Relaxed crystal structures

Cs2TlInCl6 (Fm-3m), relaxed in r2SCAN+rVV10:
{"group": "Fm-3m", "cell": {"a": 10.981}, "sites": [["Cs", "8c", 0.25, 0.25, 0.25], ["Tl", "4a", 0, 0, 0], ["In", "4b", 0.5, 0.5, 0.5], ["Cl", "24e", 0.271, 0, 0]]}

Cs2CuInCl6 (P63mc), relaxed in r2SCAN+rVV10:
{"group": "P6_3mc", "cell": {"a": 7.219, "c": 11.909}, "sites": [["Cs", "2a", 0, 0, 0], ["Cs", "2b", "1/3", "2/3", 0.2517], ["In", "2b", "1/3", "2/3", 0.6221], ["Cu", "2b", "1/3", "2/3", 0.8898], ["Cl", "6c", 0.1726, -0.1726, 0.752], ["Cl", "6c", 0.501, -0.501, 0.501]]}
